Relaxed structures from a DFT study of the gas-phase abstraction SiH3CH3 + OH → SiH3CH2 + H2O

They can include metastable forms and fragments. Learned potentials proposed many of the starting structures.

A free molecule (1 C, 5 H and 1 Si atoms, doublet), relaxed in ωB97X-D3(BJ):
7
pbc="F F F"
C -0.376 0.126 1.036
H 0.276 0.032 1.911
H -1.433 0.301 1.265
Si 0.249 -0.07 -0.686
H -0.671 0.597 -1.645
H 0.347 -1.509 -1.067
H 1.608 0.523 -0.815
